Relaxed structures from a DFT study of interstitial He at the 1/2⟨111⟩ edge dislocation in W (Im-3m)

They can include metastable forms and reference structures, such as a clean host or a free molecule. Learned potentials proposed many of the starting structures, and made any amorphous part.

The defect in the perfect supercell (HeW216), relaxed in PBEsol with the first 30 atoms held:
217
Lattice="21.8559 0 0 10.9279 20.0759 3.8636 0 0 7.7272" pbc="T T T"
W 13.66 0 0
W 12.749 2.231 1.288
W 12.749 6.692 1.288
W 11.839 0 2.576
W 11.839 13.384 2.576
W 14.571 13.384 2.576
W 13.66 11.153 3.864
W 19.124 15.615 3.864
W 30.052 15.615 3.864
W 12.749 0 5.152
W 12.749 4.461 5.152
W 12.749 8.923 5.152
W 10.017 13.384 5.152
W 12.749 13.384 5.152
W 15.481 13.384 5.152
W 20.945 17.845 5.152
W 23.677 17.845 5.152
W 26.409 17.845 5.152
W 11.839 11.153 6.439
W 17.303 15.615 6.439
W 28.231 15.615 6.439
W 10.928 13.384 7.727
W 13.66 13.384 7.727
W 21.856 17.845 7.727
W 24.588 17.845 7.727
W 12.749 11.153 9.015
W 18.213 15.615 9.015
W 29.141 15.615 9.015
W 22.767 17.845 10.303
W 25.499 17.845 10.303
W 8.198 -0.002 0.001
W 10.929 -0.001 0
W 16.391 -0.001 -0.001
W 1.815 2.204 1.295
W 4.565 2.213 1.294
W 7.288 2.229 1.29
W 10.02 2.23 1.288
W 15.479 2.23 1.287
W 18.209 2.228 1.287
W 20.939 2.225 1.286
W 4.558 6.69 1.302
W 7.292 6.695 1.292
W 10.022 6.692 1.288
W 15.477 6.691 1.288
W 20.934 6.693 1.293
W 23.678 6.698 1.294
W 9.109 0 2.576
W 14.57 -0.001 2.575
W 17.3 -0.001 2.576
W 3.656 4.452 2.588
W 6.381 4.459 2.582
W 9.111 4.461 2.576
W 11.839 4.461 2.576
W 14.569 4.46 2.575
W 17.297 4.461 2.575
W 20.027 4.458 2.569
W 22.752 4.452 2.563
W 6.38 8.927 2.574
W 9.109 8.924 2.576
W 11.84 8.924 2.576
W 14.569 8.924 2.576
W 17.299 8.924 2.575
W 20.029 8.926 2.577
W 22.761 8.929 2.578
W 25.504 8.93 2.574
W 9.108 13.385 2.576
W 17.302 13.385 2.576
W 20.033 13.387 2.576
W 22.767 13.388 2.576
W 2.736 2.205 3.857
W 5.469 2.226 3.866
W 8.2 2.229 3.864
W 10.929 2.23 3.865
W 13.659 2.23 3.863
W 16.389 2.23 3.863
W 19.12 2.229 3.862
W 21.842 2.212 3.858
W 5.474 6.694 3.859
W 8.204 6.693 3.864
W 10.93 6.691 3.864
W 13.659 6.692 3.864
W 16.386 6.692 3.863
W 19.115 6.695 3.859
W 21.849 6.69 3.852
W 24.585 6.696 3.863
W 8.199 11.157 3.862
W 10.93 11.155 3.863
W 16.39 11.155 3.864
W 19.12 11.157 3.864
W 21.855 11.157 3.864
W 24.589 11.159 3.862
W 27.323 11.162 3.859
W 10.928 15.612 3.864
W 13.66 15.612 3.864
W 16.392 15.613 3.863
W 21.856 15.616 3.864
W 24.588 15.616 3.864
W 27.32 15.616 3.863
W 10.925 20.069 3.864
W 13.663 20.063 3.863
W 16.395 20.072 3.863
W 30.049 20.074 3.863
W 23.638 4.367 5.049
W 18.207 4.461 5.149
W 20.929 4.462 5.149
W 20.932 8.937 5.144
W 23.684 8.934 5.149
W 26.425 8.945 5.141
W 10.018 -0.001 5.152
W 15.48 -0.001 5.151
W 18.211 -0.001 5.15
W 4.562 4.457 5.159
W 7.294 4.461 5.151
W 10.021 4.461 5.152
W 15.477 4.46 5.151
W 7.295 8.929 5.15
W 10.023 8.925 5.151
W 15.478 8.924 5.151
W 18.205 8.926 5.152
W 7.287 13.387 5.151
W 18.212 13.386 5.152
W 20.944 13.387 5.152
W 23.677 13.387 5.151
W 26.41 13.388 5.15
W 10.015 17.841 5.151
W 12.748 17.838 5.151
W 15.483 17.84 5.151
W 18.215 17.844 5.151
W 29.14 17.845 5.151
W 3.645 2.216 6.438
W 6.38 2.225 6.442
W 9.109 2.229 6.442
W 11.84 2.23 6.438
W 14.569 2.23 6.44
W 17.299 2.229 6.438
W 20.029 2.225 6.438
W 22.762 2.216 6.442
W 6.404 6.699 6.44
W 9.117 6.691 6.44
W 11.841 6.693 6.439
W 14.567 6.692 6.44
W 17.291 6.691 6.439
W 20.005 6.698 6.438
W 3.764 6.791 6.441
W 22.646 6.787 6.435
W 6.379 11.159 6.438
W 9.109 11.155 6.439
W 14.57 11.154 6.439
W 17.299 11.156 6.44
W 20.03 11.158 6.441
W 22.764 11.161 6.439
W 25.5 11.161 6.44
W 9.106 15.614 6.44
W 11.838 15.612 6.44
W 14.571 15.613 6.439
W 20.035 15.615 6.439
W 22.766 15.616 6.439
W 25.498 15.616 6.439
W 11.835 20.063 6.44
W 14.573 20.063 6.439
W 17.306 20.071 6.44
W 30.959 20.07 6.438
He 24.148 5.618 6.463
W 5.479 4.463 7.728
W 8.202 4.46 7.729
W 10.931 4.46 7.728
W 13.659 4.46 7.727
W 16.388 4.461 7.726
W 19.116 4.46 7.727
W 21.849 4.457 7.717
W 5.477 8.938 7.734
W 8.204 8.926 7.727
W 10.93 8.924 7.728
W 13.659 8.923 7.727
W 16.385 8.924 7.728
W 19.113 8.929 7.729
W 21.84 8.942 7.736
W 24.582 8.935 7.73
W 8.197 13.386 7.727
W 16.391 13.385 7.727
W 19.122 13.387 7.728
W 21.855 13.388 7.727
W 24.588 13.388 7.727
W 27.32 13.387 7.726
W 10.926 17.841 7.728
W 13.66 17.839 7.728
W 16.393 17.841 7.728
W 19.125 17.845 7.728
W 27.319 17.845 7.727
W 30.05 17.843 7.728
W 2.771 4.363 7.829
W 18.204 6.693 9.014
W 7.288 11.158 9.014
W 10.019 11.155 9.015
W 15.479 11.155 9.015
W 18.209 11.157 9.016
W 20.941 11.162 9.02
W 23.674 11.158 9.017
W 26.41 11.157 9.014
W 10.016 15.613 9.015
W 12.749 15.611 9.015
W 15.482 15.613 9.015
W 20.945 15.616 9.015
W 23.677 15.616 9.015
W 26.41 15.616 9.014
W 12.746 20.064 9.016
W 15.484 20.069 9.014
W 18.216 20.074 9.015
W 31.87 20.071 9.016
W 25.497 13.389 10.302
W 28.231 13.387 10.302
W 11.837 17.84 10.304
W 14.571 17.84 10.303
W 17.303 17.843 10.303
W 20.036 17.844 10.303
W 28.23 17.845 10.303
W 30.961 17.842 10.303

The defect in the perfect supercell (HeW216), relaxed in PBEsol with the first 31 atoms held:
217
Lattice="21.8559 0 0 10.9279 20.0759 3.8636 0 0 7.7272" pbc="T T T"
W 16.392 0 0
W 17.303 0 2.576
W 17.303 8.923 2.576
W 14.571 13.384 2.576
W 17.303 13.384 2.576
W 20.035 13.384 2.576
W 16.392 2.231 3.864
W 16.392 11.153 3.864
W 10.928 15.615 3.864
W 21.856 15.615 3.864
W 15.481 0 5.152
W 18.213 0 5.152
W 15.481 13.384 5.152
W 18.213 13.384 5.152
W 26.409 17.845 5.152
W 29.141 17.845 5.152
W 17.303 11.153 6.439
W 11.839 15.615 6.439
W 22.767 15.615 6.439
W 16.392 8.923 7.727
W 13.66 13.384 7.727
W 16.392 13.384 7.727
W 19.124 13.384 7.727
W 27.32 17.845 7.727
W 30.052 17.845 7.727
W 15.481 11.153 9.015
W 18.213 11.153 9.015
W 10.017 15.615 9.015
W 23.677 15.615 9.015
W 25.499 17.845 10.303
W 28.231 17.845 10.303
W 13.662 -0.001 0
W 19.122 -0.001 0.001
W 1.816 2.226 1.289
W 4.548 2.223 1.29
W 7.29 2.224 1.286
W 10.023 2.227 1.287
W 12.753 2.229 1.289
W 15.483 2.229 1.288
W 18.212 2.23 1.288
W 20.942 2.229 1.288
W 7.3 6.701 1.3
W 10.025 6.695 1.295
W 12.754 6.692 1.289
W 15.482 6.693 1.289
W 18.212 6.693 1.288
W 20.941 6.692 1.288
W 14.573 -0.001 2.576
W 20.033 -0.002 2.576
W 3.637 4.463 2.561
W 6.374 4.455 2.57
W 9.117 4.46 2.571
W 11.847 4.46 2.577
W 14.574 4.462 2.576
W 17.302 4.461 2.576
W 20.029 4.461 2.575
W 22.759 4.458 2.572
W 6.381 8.95 2.569
W 9.113 8.928 2.578
W 11.842 8.925 2.576
W 14.572 8.924 2.576
W 20.032 8.923 2.576
W 22.764 8.924 2.574
W 25.486 8.94 2.569
W 9.109 13.388 2.576
W 11.84 13.385 2.576
W 22.765 13.386 2.576
W 25.497 13.389 2.576
W 5.425 6.791 3.762
W 2.719 2.215 3.857
W 5.469 2.218 3.861
W 8.212 2.212 3.856
W 10.939 2.225 3.862
W 13.666 2.229 3.863
W 19.122 2.229 3.863
W 21.848 2.227 3.864
W 8.203 6.696 3.874
W 10.936 6.694 3.864
W 13.663 6.692 3.865
W 16.393 6.693 3.864
W 19.12 6.694 3.863
W 21.85 6.693 3.862
W 24.573 6.69 3.863
W 8.199 11.16 3.863
W 10.931 11.156 3.864
W 13.661 11.154 3.864
W 19.123 11.154 3.864
W 21.854 11.155 3.863
W 24.585 11.158 3.864
W 27.317 11.166 3.865
W 13.66 15.613 3.864
W 16.392 15.613 3.864
W 19.124 15.613 3.864
W 24.587 15.616 3.864
W 27.32 15.617 3.864
W 30.052 15.617 3.864
W 10.925 20.072 3.865
W 13.656 20.067 3.868
W 16.391 20.07 3.865
W 19.125 20.072 3.864
W 21.86 20.072 3.863
W 4.432 4.361 5.149
He 5.896 5.538 5.127
W 7.289 8.938 5.149
W 20.942 8.924 5.149
W 23.672 8.928 5.149
W 7.404 4.368 5.156
W 10.046 4.455 5.153
W 12.76 4.462 5.152
W 15.484 4.461 5.151
W 18.211 4.46 5.152
W 20.934 4.462 5.15
W 23.648 4.454 5.151
W 10.023 8.928 5.153
W 12.752 8.924 5.153
W 15.482 8.923 5.151
W 18.212 8.923 5.153
W 26.407 8.937 5.152
W 7.287 13.389 5.151
W 10.018 13.388 5.151
W 12.75 13.385 5.152
W 20.944 13.385 5.152
W 23.677 13.387 5.152
W 26.409 13.389 5.152
W 10.016 17.845 5.152
W 12.749 17.843 5.153
W 15.482 17.84 5.152
W 18.213 17.841 5.151
W 20.946 17.843 5.151
W 23.678 17.845 5.151
W 6.368 2.22 6.442
W 9.12 2.216 6.447
W 11.847 2.228 6.439
W 14.573 2.229 6.44
W 17.303 2.23 6.439
W 20.029 2.229 6.44
W 22.756 2.224 6.441
W 9.123 6.692 6.442
W 11.845 6.693 6.442
W 14.574 6.693 6.44
W 17.302 6.692 6.439
W 20.031 6.693 6.439
W 22.758 6.692 6.439
W 25.489 6.696 6.432
W 6.378 11.166 6.439
W 9.11 11.158 6.438
W 11.84 11.155 6.441
W 14.572 11.154 6.439
W 20.034 11.154 6.439
W 22.764 11.156 6.439
W 25.496 11.16 6.44
W 9.107 15.616 6.439
W 14.57 15.613 6.44
W 17.303 15.613 6.44
W 20.035 15.613 6.44
W 25.498 15.617 6.44
W 28.231 15.618 6.439
W 11.835 20.072 6.44
W 14.57 20.072 6.44
W 17.305 20.071 6.438
W 20.038 20.068 6.435
W 22.771 20.073 6.438
W 3.627 2.208 6.45
W 6.415 6.786 6.542
W 2.722 4.459 7.732
W 5.466 4.458 7.727
W 8.203 4.464 7.739
W 10.936 4.458 7.732
W 13.665 4.461 7.728
W 16.393 4.461 7.727
W 19.121 4.462 7.727
W 21.848 4.46 7.727
W 5.46 8.948 7.734
W 8.21 8.941 7.733
W 10.931 8.925 7.729
W 13.663 8.923 7.727
W 19.123 8.923 7.726
W 21.852 8.924 7.727
W 24.583 8.928 7.725
W 8.197 13.389 7.727
W 10.93 13.386 7.727
W 21.855 13.385 7.727
W 24.586 13.388 7.727
W 27.319 13.39 7.727
W 10.927 17.843 7.728
W 13.659 17.842 7.728
W 16.392 17.841 7.727
W 19.125 17.841 7.727
W 21.858 17.843 7.727
W 24.589 17.845 7.728
W 4.54 6.701 9.003
W 23.671 6.694 9.009
W 7.289 11.166 9.014
W 10.021 11.159 9.017
W 12.751 11.154 9.015
W 20.943 11.154 9.015
W 23.673 11.159 9.014
W 26.407 11.166 9.015
W 12.749 15.614 9.015
W 15.481 15.613 9.015
W 18.213 15.613 9.015
W 20.945 15.614 9.016
W 26.409 15.617 9.015
W 29.142 15.617 9.015
W 12.745 20.07 9.017
W 15.479 20.068 9.014
W 18.215 20.068 9.016
W 20.949 20.071 9.014
W 23.68 20.074 9.014
W 31.871 20.074 9.016
W 28.232 13.391 10.303
W 11.837 17.842 10.304
W 14.57 17.841 10.304
W 17.303 17.843 10.303
W 20.035 17.843 10.303
W 22.768 17.844 10.303
W 30.962 17.845 10.303
